Relaxed surfaces of CdHg5S6 (Cm)

Miller indices refer to the conventional cell with roughly a = 7.2 Å, b = 12.5 Å, c = 7.2 Å, beta = 109.5°. A slab's termination, or an adsorbate's site, needn't be the most stable one. Unless it was free, the lattice is the bulk crystal's, which may come from another functional.

A (010) slab (2 Cd, 10 Hg and 12 S atoms), relaxed in r2SCAN:
24
Lattice="7.2501 0 0 -2.4174 6.835 0 0 0 24.8472" pbc="T T F"
S 3.721 2.522 6.996
S -1.201 5.956 7.083
Hg 3.349 0.18 7.75
Hg 5.827 3.594 7.813
Hg 2.408 3.428 8.911
Cd -2.374 6.798 9.154
S 0.101 2.492 9.445
S 2.496 5.929 9.388
S 3.696 2.529 11.209
S -1.144 5.924 11.283
Hg 3.667 0.003 11.567
Hg 6.056 3.372 11.656
Hg 2.431 3.372 13.191
Hg 0.042 0.003 13.28
S 0.071 2.529 13.638
S 2.481 5.924 13.565
S 3.726 2.492 15.402
S -1.129 5.929 15.459
Cd 1.251 6.798 15.693
Hg 6.033 3.428 15.936
Hg 2.202 3.594 17.034
Hg 6.974 0.18 17.097
S 2.424 5.956 17.764
S 0.096 2.522 17.852

A (13-3) slab (5 Cd, 25 Hg and 30 S atoms), relaxed in r2SCAN with the first 12 atoms held:
60
Lattice="12.5573 0 0 4.1857 11.8384 0 0 0 22.7796" pbc="T T F"
Hg 2.095 2.96 11.386
Hg 6.274 2.96 11.386
Hg 10.464 2.955 11.39
S 4.183 4.449 11.404
S 8.372 4.438 11.389
S 12.556 4.44 11.387
Hg 6.277 8.882 11.392
Cd 10.464 8.879 11.389
Hg 14.65 8.88 11.393
S 8.384 10.348 11.39
S 12.543 10.349 11.389
S 4.184 10.369 11.376
S 4.197 4.448 7.046
S 8.341 4.452 7.045
S 12.542 4.463 7.044
S 8.36 10.377 7.041
S 12.55 10.373 7.043
S 4.173 10.435 7.092
Hg 2.086 3.327 7.689
Cd 6.27 3.273 7.713
Hg 10.443 3.319 7.693
Hg 10.454 9.228 7.702
Hg 14.66 9.247 7.721
Hg 6.248 9.255 7.713
Hg 4.185 5.831 9.16
Hg 8.36 5.834 9.159
Hg 12.542 5.843 9.169
Hg 8.356 11.739 9.178
Hg 12.553 11.742 9.174
Cd 4.18 11.806 9.23
S 2.087 1.415 9.323
S 6.269 1.402 9.335
S 10.456 1.41 9.324
S 6.272 7.335 9.328
S 10.45 7.341 9.348
S 14.645 7.326 9.33
S 10.468 1.391 13.44
S 6.291 7.32 13.446
S 14.65 7.322 13.449
S 10.474 7.353 13.434
S 2.103 1.414 13.452
S 6.282 1.422 13.458
Cd 4.192 5.882 13.548
Hg 8.402 5.827 13.618
Hg 12.545 5.823 13.621
Hg 4.207 11.749 13.611
Hg 12.545 11.748 13.603
Hg 8.382 11.756 13.609
Hg 2.112 3.341 15.068
Cd 10.472 3.262 15.063
Hg 6.276 3.352 15.073
Hg 6.288 9.219 15.075
Hg 10.47 9.238 15.086
Hg 14.653 9.224 15.075
S 8.404 4.446 15.729
S 12.544 4.439 15.728
S 4.191 4.515 15.687
S 4.192 10.373 15.734
S 8.372 10.379 15.741
S 12.568 10.383 15.741

A (101) slab (5 Cd, 25 Hg and 30 S atoms), relaxed in r2SCAN with the first 12 atoms held:
60
Lattice="11.8396 0 0 0 12.5567 0 0 0 22.777" pbc="T T F"
Cd 0 0 11.388
Hg 5.923 0 11.388
S 4.44 2.094 11.389
S 10.368 2.078 11.388
Hg 5.919 4.189 11.391
Hg 11.836 4.184 11.386
S 4.427 6.278 11.375
S 10.35 6.278 11.402
Hg 5.919 8.368 11.391
Hg 11.836 8.373 11.386
S 4.44 10.462 11.389
S 10.368 10.479 11.388
S 10.336 2.097 7.038
S 10.341 6.278 7.043
S 10.336 10.46 7.038
S 4.432 2.072 7.051
S 4.367 6.278 7.097
S 4.432 10.485 7.051
Cd 5.608 0 7.716
Hg 11.48 0 7.697
Hg 5.533 4.195 7.713
Hg 11.493 4.186 7.701
Hg 5.533 8.362 7.713
Hg 11.493 8.371 7.701
Hg 3.051 2.074 9.162
Hg 8.969 2.105 9.175
Cd 2.995 6.278 9.233
Hg 8.957 6.278 9.164
Hg 3.051 10.482 9.162
Hg 8.969 10.451 9.175
S 1.527 0 9.346
S 7.481 0 9.334
S 1.554 4.18 9.33
S 7.464 4.186 9.326
S 1.554 8.377 9.33
S 7.464 8.371 9.326
S 1.522 0 13.435
S 7.482 0 13.442
S 1.553 4.178 13.446
S 1.553 8.379 13.446
S 7.463 4.188 13.453
Cd 8.914 6.278 13.546
S 7.463 8.368 13.453
Hg 3.042 2.076 13.616
Hg 8.974 2.102 13.6
Hg 3.038 6.278 13.607
Hg 3.042 10.481 13.616
Hg 8.974 10.454 13.6
Cd 5.608 0 15.059
Hg 11.47 0 15.084
Hg 5.551 4.176 15.084
Hg 11.474 4.21 15.053
Hg 11.474 8.347 15.053
Hg 5.551 8.381 15.084
S 4.426 2.068 15.729
S 10.339 2.104 15.734
S 4.416 6.278 15.732
S 10.285 6.278 15.683
S 4.426 10.489 15.729
S 10.339 10.453 15.734
